Relaxed structures: W(110) on Sr-ended SrHfO3(010) (orthorhombic perovskite structure)

The metal film is strained to fit the substrate, and the learned potential PET-MAD placed it. DFT then relaxed the substrate's upper half and the film's two nearest planes, with the rest of the film rigid.

The substrate's slab alone (8 Hf, 24 O and 8 Sr atoms), relaxed in r2SCAN+rVV10:
40
Lattice="5.7537 5.781 0 -5.7537 5.781 0 0 0 26.4102" pbc="T T F"
O 1.328 4.439 5.5
O -4.205 7.33 5.503
O 1.549 7.33 5.503
O 1.328 10.22 5.5
Hf 0.057 2.867 5.801
Hf -2.933 5.758 5.801
Hf 2.821 5.758 5.801
Hf 0.057 8.648 5.801
O -1.362 1.368 6.042
O -1.515 4.258 6.043
O 4.238 4.258 6.043
O -1.362 7.149 6.042
O 0.405 2.977 7.725
Sr -0.032 5.629 7.725
O -3.282 5.868 7.725
O 2.471 5.868 7.725
Sr -2.844 8.519 7.725
Sr 2.909 8.519 7.725
O 0.405 8.758 7.725
Sr -0.032 11.41 7.725
O -1.185 1.202 9.551
O -1.688 4.093 9.552
O 4.065 4.093 9.552
O -1.185 6.984 9.551
Hf 0.018 2.92 9.819
Hf -2.892 5.809 9.819
Hf 2.861 5.809 9.819
Hf 0.018 8.701 9.819
O 1.714 1.733 10.037
O -4.587 4.623 10.038
O 1.167 4.623 10.038
O 1.714 7.514 10.037
Sr -0.117 0.222 11.659
Sr -2.758 3.112 11.659
Sr 2.996 3.112 11.659
Sr -0.117 6.003 11.659
O -0.337 2.755 11.81
O -2.534 5.645 11.81
O 3.22 5.645 11.81
O -0.337 8.536 11.81

The strained film alone (36 W atoms), relaxed in r2SCAN+rVV10:
36
Lattice="5.7537 5.781 0 -5.7537 5.781 0 0 0 26.4102" pbc="T T F"
W 0.776 1.408 14.134
W -1.142 3.335 14.134
W 2.054 3.977 14.134
W -3.06 5.262 14.134
W 0.137 5.904 14.134
W 3.333 6.547 14.134
W -1.781 7.831 14.134
W 1.415 8.474 14.134
W -0.503 10.401 14.134
W -0.83 1.085 16.244
W -2.748 3.012 16.244
W 0.449 3.655 16.244
W 3.645 4.297 16.244
W -4.666 4.939 16.244
W -1.469 5.582 16.244
W 1.727 6.224 16.244
W -3.387 7.509 16.244
W -0.191 8.151 16.244
W 0.764 1.411 18.446
W -1.154 3.338 18.446
W 2.043 3.98 18.446
W -3.071 5.265 18.446
W 0.125 5.907 18.446
W 3.322 6.549 18.446
W -1.793 7.834 18.446
W 1.404 8.476 18.446
W -0.514 10.403 18.446
W -0.834 1.09 20.682
W -2.752 3.017 20.682
W 0.445 3.659 20.682
W 3.641 4.301 20.682
W -4.67 4.944 20.682
W -1.473 5.586 20.682
W 1.723 6.228 20.682
W -3.391 7.513 20.682
W -0.195 8.155 20.682
